Relaxed structures from a DFT study of S on O's site in free-standing monolayer SnO

They can include metastable forms and reference structures, such as a clean host or a free molecule. Learned potentials proposed many of the starting structures, and made any amorphous part.

A slab (O49SSn50, charge -2), relaxed in HSE06:
100
Lattice="18.8887 0 0 0 18.8887 0 0 0 18" pbc="T T F"
Sn 3.053 1.891 7.431
Sn 6.186 1.891 7.596
Sn 16.568 1.89 7.77
Sn 5.458 9.406 7.85
Sn 9.366 9.541 7.848
Sn 9.364 13.123 7.847
Sn 5.457 13.256 7.847
Sn 13.008 1.888 7.943
Sn 5.794 5.448 7.897
Sn 16.912 5.58 7.916
Sn 9.49 5.877 7.928
Sn 13.199 5.895 7.923
Sn 1.912 9.257 7.905
Sn 17.235 9.39 7.916
Sn 13.358 9.576 7.898
Sn 13.354 13.092 7.897
Sn 17.236 13.277 7.913
Sn 1.915 13.409 7.901
Sn 9.487 16.79 7.926
Sn 13.195 16.77 7.922
Sn 16.911 17.082 7.91
Sn 5.793 17.222 7.889
Sn 9.523 1.891 8.147
Sn 2.002 5.235 8.185
Sn 2.007 17.432 8.173
S 0.248 1.888 8.53
O 1.878 11.332 8.817
O 6.254 0.239 8.9
O 6.253 3.54 8.91
O 13.077 3.962 8.934
O 7.373 9.516 8.904
O 11.351 9.614 8.884
O 7.372 13.145 8.903
O 11.347 13.052 8.883
O 13.075 18.702 8.934
O 16.609 0.086 8.956
O 16.609 3.688 8.961
O 9.585 4.031 9.045
O 7.605 5.873 9.014
O 5.557 7.559 8.968
O 15.35 9.545 8.991
O 5.414 11.331 8.994
O 17.34 11.335 9.013
O 15.349 13.125 8.988
O 5.557 15.104 8.961
O 7.601 16.795 9.01
O 9.582 18.638 9.045
O 18.703 5.445 9.094
O 15.033 5.821 9.11
O 11.379 5.995 9.129
O 1.98 7.216 9.069
O 17.085 7.533 9.072
O 9.42 7.802 9.118
O 13.306 7.835 9.132
O 9.319 11.331 9.107
O 13.301 14.832 9.133
O 9.416 14.865 9.112
O 17.087 15.134 9.071
O 1.986 15.448 9.062
O 11.374 16.672 9.129
O 15.031 16.842 9.104
O 18.706 17.22 9.084
O 14.697 1.887 9.204
O 4.106 5.335 9.189
O 0.195 9.272 9.188
O 3.629 9.346 9.165
O 13.379 11.335 9.208
O 3.63 13.317 9.162
O 0.197 13.396 9.184
O 4.108 17.334 9.183
O 11.37 1.889 9.341
O 3.629 1.891 9.455
O 8.356 1.89 9.863
O 1.932 4.25 10.044
O 1.931 18.417 10.032
Sn 7.354 11.332 10.129
Sn 7.438 14.997 10.148
Sn 14.911 3.82 10.21
Sn 0.068 7.339 10.24
Sn 3.825 7.374 10.233
Sn 7.443 7.67 10.153
Sn 15.212 7.668 10.23
Sn 11.347 7.829 10.223
Sn 0.212 11.335 10.199
Sn 3.628 11.334 10.183
Sn 11.323 11.333 10.178
Sn 15.362 11.336 10.206
Sn 11.342 14.837 10.222
Sn 15.212 14.999 10.227
Sn 0.074 15.328 10.234
Sn 3.826 15.294 10.227
Sn 14.912 18.842 10.206
Sn 7.765 3.85 10.349
Sn 11.363 3.971 10.26
Sn 11.361 18.694 10.259
Sn 7.762 18.817 10.345
Sn 18.8 0.051 10.359
Sn 18.803 3.72 10.366
Sn 3.864 0.089 10.565
Sn 3.869 3.689 10.569

A slab (O49SSn50, charge +2), relaxed in HSE06:
100
Lattice="18.8887 0 0 0 18.8887 0 0 0 18" pbc="T T F"
Sn 16.562 1.89 7.262
Sn 17.035 5.515 7.48
Sn 17.037 17.153 7.481
S 0.585 1.89 7.622
Sn 12.829 1.889 7.573
Sn 13.076 5.636 7.569
Sn 13.079 17.031 7.568
Sn 1.685 9.4 7.654
Sn 13.38 9.39 7.692
Sn 16.982 9.35 7.678
Sn 5.632 9.547 7.704
Sn 9.581 9.543 7.734
Sn 5.632 13.123 7.708
Sn 9.58 13.126 7.736
Sn 1.684 13.266 7.657
Sn 13.381 13.276 7.692
Sn 16.983 13.313 7.678
Sn 9.306 5.825 7.816
Sn 9.307 16.841 7.818
Sn 9.192 1.887 7.851
Sn 2.115 5.589 7.893
Sn 2.113 17.078 7.897
Sn 5.68 5.857 8.034
Sn 5.677 16.81 8.039
Sn 2.789 1.888 8.532
O 14.826 1.89 8.506
O 15.093 5.445 8.542
O 15.096 17.222 8.544
O 16.958 0.26 8.617
O 16.958 3.522 8.616
Sn 5.543 1.887 8.734
O 17.05 7.266 8.721
O 3.574 9.508 8.733
O 1.611 11.332 8.742
O 16.959 11.331 8.716
O 3.572 13.159 8.738
O 17.051 15.398 8.719
O 12.996 0.014 8.771
O 12.994 3.765 8.772
O 0.117 5.375 8.773
O 13.28 7.402 8.814
O 7.607 9.626 8.754
O 13.478 11.333 8.772
O 7.606 13.044 8.758
O 13.284 15.264 8.813
O 0.115 17.293 8.778
O 11.076 1.888 8.925
O 9.264 3.861 8.928
O 11.196 5.72 8.853
O 1.796 7.492 8.883
O 11.562 9.451 8.882
O 11.563 13.217 8.882
O 1.792 15.174 8.885
O 11.2 16.946 8.852
O 9.266 18.803 8.93
O 9.467 7.744 8.972
O 15.223 9.267 8.97
O 18.736 9.329 8.97
O 5.54 11.334 8.973
O 9.653 11.334 9.022
O 18.735 13.334 8.973
O 15.224 13.397 8.97
O 9.468 14.924 8.977
O 5.666 7.836 9.05
O 5.663 14.832 9.058
O 7.526 5.888 9.224
O 7.525 16.779 9.224
O 2.393 0.063 9.335
O 7.462 1.886 9.284
O 2.397 3.717 9.33
O 5.698 3.9 9.316
O 3.891 5.886 9.253
O 3.886 16.78 9.259
O 5.695 18.764 9.321
Sn 14.982 0.081 9.789
Sn 18.8 0.203 9.778
Sn 18.801 3.577 9.775
Sn 14.981 3.699 9.789
Sn 15.165 7.307 9.929
Sn 15.168 15.358 9.928
Sn 11.219 3.838 10.038
Sn 18.818 7.407 10.008
Sn 3.563 11.332 9.96
Sn 15.219 11.332 10.032
Sn 18.756 11.331 10.023
Sn 18.815 15.257 10.01
Sn 11.222 18.827 10.038
Sn 11.421 7.584 10.051
Sn 3.688 7.837 10.149
Sn 7.592 11.333 10.055
Sn 11.573 11.334 10.063
Sn 11.425 15.083 10.051
Sn 7.602 7.884 10.17
Sn 3.685 14.829 10.154
Sn 7.602 14.785 10.175
O 4.143 1.889 10.278
Sn 7.665 4.01 10.357
Sn 7.666 18.656 10.359
Sn 3.965 4.159 10.734
Sn 3.962 18.508 10.738

A slab (O49SSn50, charge +2), relaxed in HSE06:
100
Lattice="18.8887 0 0 0 18.8887 0 0 0 18" pbc="T T F"
Sn 16.617 5.627 7.233
Sn 2.229 5.945 7.226
Sn 16.661 9.547 7.641
Sn 2.049 9.575 7.58
O 18.87 5.975 7.683
Sn 12.945 5.428 7.839
Sn 5.957 5.776 7.825
Sn 6.044 9.531 7.85
Sn 13.05 9.468 7.823
Sn 9.633 9.49 7.939
Sn 1.861 13.055 7.912
Sn 5.722 13.144 7.933
Sn 9.544 13.417 7.935
Sn 9.233 1.776 7.969
Sn 13.184 1.774 7.978
Sn 5.461 1.876 7.978
Sn 9.451 5.515 8.028
Sn 16.872 13.29 7.953
Sn 13.256 13.45 7.958
Sn 9.346 17.078 7.959
Sn 13.379 17.183 8.04
Sn 5.405 16.908 8.059
Sn 17.319 1.78 8.23
Sn 1.919 16.814 8.229
Sn 17.18 17.001 8.206
Sn 1.83 1.802 8.273
O 16.751 7.379 8.564
O 1.851 7.688 8.65
O 17.167 4.124 8.687
O 1.914 4.371 8.654
O 14.884 5.489 8.744
O 3.982 5.993 8.677
O 3.909 9.474 8.654
O 13.042 7.401 8.841
O 18.533 9.325 8.798
O 14.926 9.349 8.938
O 16.771 11.307 8.93
O 13.18 11.429 8.928
O 11.227 1.723 8.957
O 5.628 3.907 8.979
O 9.596 7.482 9.043
O 1.762 11.095 9.045
O 9.646 11.516 9.009
O 3.768 12.912 9.025
O 18.792 13.042 9.042
O 11.362 17.179 8.998
O 7.277 1.789 9.148
O 15.464 1.894 9.138
O 5.94 7.739 9.078
O 7.643 13.305 9.069
O 11.434 13.504 9.148
O 7.293 16.982 9.08
O 5.328 18.858 9.137
O 13.207 3.487 9.24
O 9.294 3.557 9.209
Sn 18.754 7.392 9.215
O 7.886 9.533 9.163
O 11.388 9.479 9.247
O 5.871 11.27 9.164
O 15.04 13.317 9.246
O 1.916 14.799 9.196
O 5.519 14.942 9.157
O 9.427 15.309 9.203
O 13.343 15.376 9.198
O 13.353 0.113 9.348
O 3.635 2.124 9.261
O 11.277 5.383 9.258
O 7.64 5.662 9.251
O 17.03 15.074 9.269
O 15.324 17.178 9.286
O 9.237 18.842 9.251
O 1.839 18.84 9.406
Sn 0.069 4.656 9.474
O 0.165 16.737 9.503
O 3.641 16.83 9.548
O 17.421 18.85 9.466
Sn 14.969 7.385 9.931
Sn 3.916 7.688 9.951
Sn 15.147 3.826 10.132
Sn 3.742 4.148 10.055
Sn 18.731 11.127 10.112
Sn 3.855 11.13 10.155
Sn 14.978 11.313 10.191
Sn 11.25 0.006 10.309
Sn 11.244 3.522 10.346
Sn 7.417 3.714 10.32
Sn 11.379 7.483 10.267
Sn 7.754 7.617 10.313
Sn 7.778 11.429 10.278
Sn 11.419 11.483 10.254
Sn 7.5 15.131 10.292
Sn 11.37 15.339 10.305
Sn 7.327 18.83 10.321
S 0.243 2.473 10.418
Sn 0.019 14.754 10.423
Sn 3.759 14.78 10.409
Sn 15.135 15.19 10.428
Sn 15.234 0.103 10.474
Sn 3.733 18.803 10.546
Sn 0.153 18.455 10.774

A slab (O49SSn50, charge +1, net moment 1 μB), relaxed in HSE06:
100
Lattice="18.8887 0 0 0 18.8887 0 0 0 18" pbc="T T F"
Sn 16.377 1.765 7.314
Sn 16.825 5.683 7.751
Sn 2.259 1.966 8.026
O 16.105 3.66 8.046
Sn 1.766 5.475 7.992
Sn 13.282 5.731 7.979
Sn 1.687 9.342 8.042
Sn 13.355 9.676 8.03
Sn 12.987 1.725 8.057
Sn 5.757 5.784 8.071
Sn 9.617 5.832 8.092
Sn 5.541 9.262 8.075
Sn 9.541 9.474 8.085
Sn 17.052 9.555 8.08
Sn 5.547 13.026 8.111
Sn 9.27 13.05 8.132
Sn 1.948 13.273 8.129
Sn 9.415 2.017 8.173
Sn 5.885 2.09 8.181
Sn 13.267 13.319 8.203
Sn 17.138 13.408 8.166
Sn 9.257 16.846 8.202
Sn 5.704 17.008 8.161
Sn 2.134 17.118 8.181
Sn 17.144 17.183 8.456
Sn 12.99 16.813 8.568
S 18.504 1.731 8.835
O 15.027 1.318 8.911
O 3.719 5.637 9.029
O 13.35 7.702 8.986
O 18.458 5.313 9.105
O 1.563 7.26 9.112
O 16.943 7.62 9.113
O 7.552 9.329 9.081
O 1.81 11.312 9.137
O 5.637 14.998 9.146
O 5.798 0.144 9.241
O 2.275 0.192 9.188
O 13.269 3.565 9.208
O 15.082 5.707 9.206
O 7.721 5.917 9.171
O 3.483 9.205 9.193
O 11.529 9.626 9.213
O 17.135 11.472 9.238
O 11.232 13.173 9.178
O 12.725 18.742 9.177
O 9.357 18.825 9.22
O 4.037 2.161 9.315
O 5.874 4.041 9.336
O 9.547 3.993 9.258
O 11.58 5.728 9.284
O 9.704 7.683 9.321
O 15.191 9.63 9.252
O 5.474 11.022 9.281
O 7.337 12.948 9.327
O 15.28 13.407 9.319
O 9.177 14.872 9.335
O 2.076 15.165 9.322
O 11.178 1.929 9.426
O 1.866 3.755 9.421
O 5.585 7.527 9.425
O 18.864 9.409 9.404
O 9.397 11.239 9.384
O 13.355 11.554 9.367
O 3.776 13.096 9.383
O 0.108 13.383 9.355
O 17.138 15.314 9.434
O 11.098 16.688 9.441
O 14.855 17 9.413
O 0.311 17.143 9.373
O 7.684 2.057 9.477
O 7.47 16.931 9.455
O 3.964 17.054 9.456
O 13.138 15.006 9.621
Sn 15.239 3.647 9.952
Sn 18.698 7.402 10.338
Sn 15.135 7.618 10.309
O 16.999 18.25 10.256
Sn 18.884 3.764 10.435
Sn 3.894 3.962 10.448
Sn 3.574 7.407 10.353
Sn 7.624 7.634 10.426
Sn 11.583 7.691 10.371
Sn 3.625 11.141 10.412
Sn 7.429 11.106 10.436
Sn 7.558 0.032 10.508
Sn 11.076 0.029 10.506
Sn 3.967 0.147 10.478
Sn 11.446 3.868 10.454
Sn 7.719 4.045 10.487
Sn 0.056 11.365 10.451
Sn 11.369 11.366 10.453
Sn 15.251 11.458 10.46
Sn 7.361 14.917 10.487
Sn 3.882 15.062 10.496
Sn 0.221 15.192 10.536
Sn 11.056 14.842 10.566
Sn 15.226 15.137 10.6
Sn 15.044 18.869 10.577
Sn 0.099 18.826 10.686

A slab (O49SSn50, charge +1, net moment 1 μB), relaxed in HSE06:
100
Lattice="18.8887 0 0 0 18.8887 0 0 0 18" pbc="T T F"
Sn 2.037 9.462 7.383
Sn 16.783 9.564 7.362
Sn 2.111 13.097 7.362
Sn 16.858 13.199 7.382
Sn 5.934 9.315 7.587
Sn 12.982 9.471 7.556
Sn 5.91 13.192 7.556
Sn 12.959 13.346 7.587
Sn 9.448 1.886 7.664
Sn 9.519 5.448 7.687
Sn 13.331 5.53 7.695
Sn 5.619 5.574 7.727
Sn 1.845 5.772 7.693
Sn 16.907 5.752 7.668
Sn 9.491 9.306 7.679
Sn 9.4 13.357 7.679
Sn 1.985 16.911 7.667
Sn 17.048 16.889 7.692
Sn 5.561 17.133 7.696
Sn 13.276 17.085 7.726
Sn 9.375 17.213 7.686
Sn 13.483 1.796 7.79
Sn 5.412 1.976 7.791
O 18.83 9.571 8.306
O 0.064 13.089 8.306
Sn 17.395 1.834 8.499
Sn 1.497 1.94 8.503
O 16.797 7.787 8.621
O 3.986 9.431 8.558
O 14.868 9.605 8.595
O 2.032 11.268 8.611
O 16.863 11.393 8.611
O 4.025 13.057 8.596
O 14.908 13.229 8.556
O 2.096 14.876 8.619
O 11.485 1.83 8.7
O 7.41 1.942 8.7
O 18.784 6.065 8.705
O 13.182 7.513 8.672
O 1.92 7.754 8.731
O 5.965 11.231 8.674
O 9.446 11.331 8.66
O 12.927 11.431 8.676
O 16.974 14.906 8.73
O 5.709 15.15 8.672
O 0.109 16.598 8.706
O 11.496 5.413 8.829
O 7.556 5.453 8.781
O 9.545 7.267 8.836
O 5.763 7.449 8.841
O 13.131 15.21 8.841
O 9.348 15.395 8.837
O 7.397 17.249 8.828
O 11.339 17.207 8.78
O 3.69 5.74 8.9
O 7.743 9.251 8.937
O 11.149 13.411 8.936
O 15.204 16.92 8.9
O 13.425 0.011 9.044
O 9.393 0.148 8.967
O 5.407 0.174 8.962
O 9.502 3.623 8.967
O 13.486 3.6 8.96
O 5.469 3.76 9.046
O 15.137 5.7 8.99
O 11.252 9.349 8.952
O 7.639 13.314 8.951
O 3.754 16.963 8.99
O 17.163 3.945 9.065
O 1.608 4.056 9.117
O 17.283 18.606 9.115
O 1.728 18.719 9.065
O 15.482 1.773 9.185
O 3.41 2.001 9.186
Sn 0.003 11.33 9.603
Sn 18.802 7.948 9.741
Sn 0.092 14.713 9.74
Sn 3.949 11.25 9.777
Sn 14.945 11.411 9.777
Sn 3.814 7.688 9.918
Sn 15.017 7.747 9.879
Sn 3.875 14.916 9.879
Sn 15.081 14.972 9.917
Sn 11.364 0.082 10.036
Sn 7.44 0.156 10.027
Sn 11.454 3.617 10.027
Sn 7.531 3.69 10.037
Sn 7.646 7.361 10.016
Sn 11.396 7.403 9.986
Sn 7.675 11.287 9.973
Sn 11.217 11.375 9.973
Sn 7.496 15.26 9.986
Sn 11.247 15.3 10.016
Sn 15.216 3.855 10.207
Sn 3.655 3.97 10.221
Sn 15.24 18.692 10.22
Sn 3.676 18.807 10.208
Sn 18.806 4.577 10.39
Sn 0.084 18.086 10.39
S 0 1.887 10.638

A slab (O49SSn50, charge +1, net moment 1 μB), relaxed in HSE06:
100
Lattice="18.8887 0 0 0 18.8887 0 0 0 18" pbc="T T F"
Sn 16.417 1.886 7.52
Sn 16.967 5.473 7.625
Sn 16.972 17.193 7.627
S 0.3 1.891 7.696
Sn 17.032 9.337 7.746
Sn 1.703 9.38 7.721
Sn 1.706 13.283 7.72
Sn 17.036 13.334 7.747
Sn 2.073 5.558 7.799
Sn 13.071 5.656 7.803
Sn 13.401 9.41 7.778
Sn 5.589 9.528 7.779
Sn 9.544 9.566 7.814
Sn 5.587 13.133 7.778
Sn 9.54 13.102 7.815
Sn 13.4 13.264 7.78
Sn 13.07 17.008 7.805
Sn 2.078 17.11 7.799
Sn 12.843 1.885 7.91
Sn 5.754 5.842 7.98
Sn 9.381 5.844 7.955
Sn 5.752 16.828 7.98
Sn 9.374 16.823 7.955
Sn 2.77 1.893 8.081
Sn 9.298 1.888 8.063
Sn 5.77 1.892 8.388
O 16.864 0.222 8.841
O 16.859 3.552 8.839
O 0.077 5.359 8.764
O 15.053 5.509 8.781
O 17.055 7.274 8.805
O 7.551 9.625 8.823
O 1.64 11.331 8.791
O 17.032 11.336 8.767
O 7.546 13.038 8.824
O 17.062 15.394 8.81
O 15.056 17.155 8.778
O 0.086 17.308 8.765
O 14.762 1.885 8.94
O 1.793 7.43 8.877
O 3.554 9.463 8.85
O 11.547 9.52 8.912
O 13.518 11.338 8.871
O 3.555 13.197 8.852
O 11.543 13.152 8.911
O 1.8 15.234 8.873
O 12.979 3.817 9.034
O 13.283 7.499 8.972
O 15.277 9.303 9.023
O 18.784 9.309 9.045
O 5.482 11.33 9.026
O 15.28 13.371 9.022
O 18.789 13.358 9.046
O 13.281 15.17 8.981
O 12.979 18.842 9.04
O 2.341 0.109 9.102
O 2.337 3.675 9.105
O 9.333 3.897 9.086
O 3.891 5.817 9.09
O 11.218 5.798 9.1
O 5.653 7.792 9.092
O 9.48 7.81 9.074
O 9.589 11.334 9.132
O 5.649 14.873 9.086
O 9.471 14.857 9.075
O 3.893 16.853 9.095
O 11.211 16.867 9.099
O 9.328 18.77 9.086
O 5.799 3.928 9.174
O 7.58 5.922 9.243
O 7.573 16.747 9.246
O 5.797 18.746 9.172
O 11.11 1.886 9.255
O 7.56 1.892 9.439
Sn 18.886 0.217 9.806
O 4.212 1.893 9.81
Sn 18.88 3.562 9.806
Sn 18.853 7.349 10.04
Sn 3.542 11.33 10.041
Sn 18.861 15.318 10.041
Sn 14.987 0.009 10.077
Sn 14.985 3.764 10.076
Sn 15.194 7.381 10.058
Sn 3.679 7.701 10.145
Sn 7.537 11.332 10.126
Sn 11.558 11.336 10.127
Sn 15.28 11.336 10.088
Sn 18.797 11.333 10.079
Sn 3.68 14.964 10.144
Sn 15.197 15.288 10.06
Sn 11.412 7.699 10.182
Sn 7.57 7.872 10.226
Sn 7.563 14.793 10.226
Sn 11.406 14.969 10.184
Sn 11.21 3.899 10.287
Sn 11.206 18.765 10.289
Sn 7.621 4.003 10.402
Sn 7.616 18.666 10.402
Sn 3.963 4.016 10.48
Sn 3.964 18.656 10.48

A slab (O49SSn50), relaxed in HSE06:
100
Lattice="18.8887 0 0 0 18.8887 0 0 0 18" pbc="T T F"
Sn 1.885 2.003 7.537
Sn 17.018 2.023 7.534
Sn 1.767 16.835 7.451
Sn 17.11 16.853 7.451
Sn 1.897 12.962 7.714
Sn 16.966 12.957 7.716
Sn 5.759 13.311 7.742
Sn 13.138 13.299 7.741
Sn 5.53 16.999 7.747
Sn 13.365 17.028 7.743
Sn 5.539 1.833 7.807
Sn 13.343 1.859 7.81
Sn 5.783 5.566 7.827
Sn 13.098 5.553 7.83
Sn 1.978 5.883 7.809
Sn 16.937 5.878 7.81
Sn 2.073 9.419 7.807
Sn 12.989 9.425 7.778
Sn 16.815 9.4 7.807
Sn 5.9 9.457 7.777
Sn 9.445 9.455 7.783
Sn 9.463 13.457 7.782
Sn 9.434 1.676 7.901
Sn 9.429 5.431 7.861
Sn 9.453 17.162 7.873
O 2.274 18.852 7.884
O 16.613 18.876 7.878
O 0 9.419 8.747
O 3.507 16.77 8.749
O 0.018 6.093 8.811
O 9.433 7.433 8.833
O 9.457 11.492 8.799
O 3.823 13.159 8.815
O 15.051 13.15 8.838
O 1.72 14.828 8.781
O 17.139 14.833 8.772
O 15.377 16.802 8.761
O 7.409 1.663 8.931
O 11.46 1.683 8.925
O 3.538 2.038 8.878
O 15.359 2.072 8.866
O 14.965 5.711 8.948
O 5.91 7.512 8.881
O 12.972 7.48 8.898
O 14.798 9.428 8.944
O 4.09 9.466 8.941
O 5.879 11.442 8.872
O 13.017 11.409 8.856
O 18.871 12.856 8.874
O 13.29 15.181 8.936
O 7.415 17.131 8.885
O 18.878 17.065 8.888
O 11.492 17.154 8.888
O 5.648 3.659 8.998
O 13.23 3.669 9.024
O 1.783 4.146 9.021
O 17.133 4.157 9.037
O 3.938 5.722 8.97
O 7.636 13.441 8.965
O 11.287 13.432 8.982
O 5.608 15.165 8.964
O 9.465 15.384 9.047
O 5.295 18.831 8.994
O 13.596 18.871 8.995
O 9.425 3.46 9.07
O 11.232 5.449 9.083
O 7.626 5.459 9.093
O 2.094 7.7 9.117
O 16.814 7.683 9.123
O 7.7 9.483 9.074
O 11.189 9.459 9.075
O 2.029 11.172 9.068
O 16.841 11.154 9.063
O 9.443 18.843 9.3
S 0.006 1.67 9.394
Sn 3.313 18.812 9.691
Sn 15.577 18.842 9.688
Sn 18.873 14.798 9.977
Sn 3.626 15.017 9.985
Sn 15.252 15.031 9.984
Sn 3.675 3.837 10.113
Sn 15.228 3.849 10.116
Sn 7.667 7.488 10.131
Sn 11.206 7.472 10.133
Sn 4.022 7.596 10.138
Sn 14.875 7.57 10.139
Sn 0.008 7.75 10.113
Sn 18.881 11.136 10.103
Sn 3.972 11.336 10.085
Sn 14.908 11.31 10.086
Sn 11.235 11.449 10.09
Sn 7.671 11.466 10.09
Sn 7.505 15.264 10.129
Sn 11.411 15.272 10.127
Sn 7.5 3.571 10.186
Sn 11.362 3.575 10.188
Sn 0.017 4.325 10.23
Sn 7.388 18.831 10.201
Sn 11.499 18.851 10.201
Sn 18.881 18.313 10.549

A slab (O49SSn50), relaxed in HSE06:
100
Lattice="18.8887 0 0 0 18.8887 0 0 0 18" pbc="T T F"
Sn 2.642 1.888 7.617
Sn 16.261 1.89 7.616
S 0.008 1.889 7.669
Sn 2.02 5.491 7.657
Sn 16.884 5.49 7.655
Sn 1.777 9.342 7.726
Sn 17.119 9.339 7.726
Sn 1.776 13.326 7.726
Sn 17.117 13.326 7.726
Sn 2.019 17.174 7.658
Sn 16.881 17.177 7.655
Sn 5.517 9.472 7.787
Sn 13.383 9.466 7.787
Sn 9.451 9.582 7.821
Sn 9.453 13.084 7.821
Sn 5.518 13.197 7.787
Sn 13.384 13.198 7.787
Sn 5.828 5.756 7.898
Sn 13.069 5.752 7.897
Sn 5.829 16.91 7.898
Sn 13.069 16.916 7.896
Sn 9.447 5.854 8
Sn 9.449 16.812 8
Sn 6.017 1.887 8.063
Sn 9.446 1.889 8.145
Sn 12.879 1.89 8.062
O 0.008 5.355 8.678
O 0.005 17.311 8.678
O 1.823 7.333 8.807
O 17.077 7.328 8.807
O 7.437 9.6 8.847
O 11.466 9.596 8.849
O 1.738 11.334 8.758
O 17.154 11.333 8.757
O 7.439 13.068 8.847
O 11.467 13.069 8.849
O 1.821 15.335 8.808
O 17.074 15.338 8.806
O 2.195 0.156 8.883
O 16.708 0.16 8.881
O 2.196 3.62 8.881
O 16.71 3.619 8.882
O 3.889 5.664 8.895
O 15.012 5.658 8.889
O 3.559 9.378 8.948
O 3.559 13.291 8.947
O 3.888 17.002 8.893
O 15.011 17.01 8.89
O 5.629 7.669 9.043
O 13.27 7.66 9.044
O 0.003 9.29 9.032
O 15.339 9.371 8.951
O 5.395 11.335 8.96
O 13.507 11.332 8.955
O 15.338 13.293 8.952
O 0.001 13.377 9.032
O 5.631 14.998 9.046
O 13.27 15.005 9.041
O 5.905 3.908 9.088
O 9.446 3.921 9.136
O 12.992 3.907 9.092
O 9.449 7.863 9.099
O 9.453 14.803 9.098
O 9.448 18.746 9.136
O 5.906 18.756 9.09
O 12.992 18.762 9.09
O 4.219 1.887 9.241
O 14.683 1.89 9.233
O 7.644 5.906 9.213
O 11.25 5.903 9.21
O 9.453 11.333 9.156
O 7.647 16.759 9.212
O 11.253 16.764 9.212
O 7.693 1.888 9.444
O 11.202 1.89 9.441
Sn 0.005 0.228 9.729
Sn 0.006 3.549 9.729
Sn 0.006 7.291 9.991
Sn 0.003 15.375 9.991
Sn 3.678 7.509 10.083
Sn 15.221 7.501 10.083
Sn 0.002 11.333 10.054
Sn 3.544 11.334 10.063
Sn 7.428 11.334 10.122
Sn 11.477 11.332 10.122
Sn 15.353 11.332 10.064
Sn 3.677 15.159 10.084
Sn 15.22 15.165 10.083
Sn 3.933 3.846 10.192
Sn 14.968 3.846 10.19
Sn 7.52 7.822 10.215
Sn 11.378 7.818 10.215
Sn 7.523 14.845 10.215
Sn 11.38 14.848 10.214
Sn 3.933 18.818 10.192
Sn 14.967 18.822 10.19
Sn 7.639 3.956 10.384
Sn 11.254 3.956 10.384
Sn 7.641 18.709 10.384
Sn 11.256 18.712 10.384

A slab (O49SSn50), relaxed in HSE06:
100
Lattice="18.8887 0 0 0 18.8887 0 0 0 18" pbc="T T F"
Sn 2.638 1.908 7.619
Sn 16.258 1.87 7.614
S 0.005 1.889 7.667
Sn 2 5.491 7.654
Sn 16.86 5.485 7.652
Sn 1.764 9.327 7.723
Sn 17.108 9.35 7.723
Sn 1.785 13.318 7.723
Sn 17.13 13.341 7.725
Sn 2.035 17.183 7.655
Sn 16.895 17.174 7.654
Sn 5.518 9.448 7.787
Sn 13.388 9.49 7.78
Sn 9.461 9.583 7.817
Sn 9.435 13.084 7.817
Sn 5.507 13.177 7.779
Sn 13.377 13.219 7.788
Sn 13.074 5.744 7.891
Sn 5.835 5.762 7.899
Sn 5.821 16.923 7.893
Sn 13.059 16.905 7.898
Sn 9.47 5.855 7.999
Sn 9.424 16.813 7.999
Sn 6.016 1.914 8.064
Sn 9.447 1.89 8.147
Sn 12.877 1.865 8.061
O 18.862 5.353 8.672
O 0.032 17.314 8.673
O 1.799 7.32 8.812
O 17.051 7.336 8.794
O 7.445 9.584 8.84
O 11.476 9.614 8.846
O 1.736 11.319 8.751
O 17.158 11.349 8.753
O 7.419 13.053 8.845
O 11.45 13.083 8.841
O 1.844 15.332 8.796
O 17.095 15.348 8.816
O 16.72 0.143 8.888
O 2.208 0.173 8.876
O 2.175 3.635 8.892
O 16.688 3.606 8.87
O 3.881 5.668 8.874
O 15 5.652 8.906
O 3.55 9.353 8.939
O 15.344 13.315 8.942
O 3.896 17.014 8.908
O 15.014 17 8.874
O 13.277 7.674 9.017
O 18.877 9.288 9.03
O 15.334 9.397 8.955
O 5.389 11.306 8.953
O 13.506 11.361 8.955
O 3.561 13.27 8.954
O 0.018 13.38 9.032
O 5.619 14.992 9.018
O 5.911 3.932 9.103
O 9.464 3.923 9.135
O 12.994 3.883 9.076
O 5.634 7.658 9.063
O 9.476 7.865 9.096
O 9.419 14.802 9.096
O 13.26 15.01 9.063
O 9.43 18.745 9.136
O 12.984 18.736 9.101
O 5.901 18.784 9.077
O 4.216 1.918 9.24
O 14.68 1.86 9.234
O 7.668 5.913 9.205
O 11.275 5.901 9.216
O 9.448 11.333 9.153
O 7.62 16.766 9.218
O 11.227 16.755 9.204
O 7.694 1.906 9.445
O 11.201 1.873 9.444
Sn 0.013 0.23 9.727
Sn 18.879 3.549 9.727
Sn 18.868 7.288 9.987
Sn 0.027 15.379 9.989
Sn 3.668 7.497 10.083
Sn 15.211 7.511 10.078
Sn 0.003 11.333 10.05
Sn 3.541 11.313 10.059
Sn 7.423 11.32 10.118
Sn 11.473 11.347 10.119
Sn 15.354 11.354 10.061
Sn 3.684 15.155 10.079
Sn 15.226 15.172 10.084
Sn 14.959 3.826 10.187
Sn 3.926 3.866 10.194
Sn 7.539 7.818 10.216
Sn 11.398 7.826 10.208
Sn 7.497 14.841 10.209
Sn 11.356 14.849 10.216
Sn 3.937 18.84 10.191
Sn 14.969 18.803 10.191
Sn 11.268 3.947 10.381
Sn 7.654 3.969 10.386
Sn 7.627 18.722 10.383
Sn 11.241 18.699 10.385
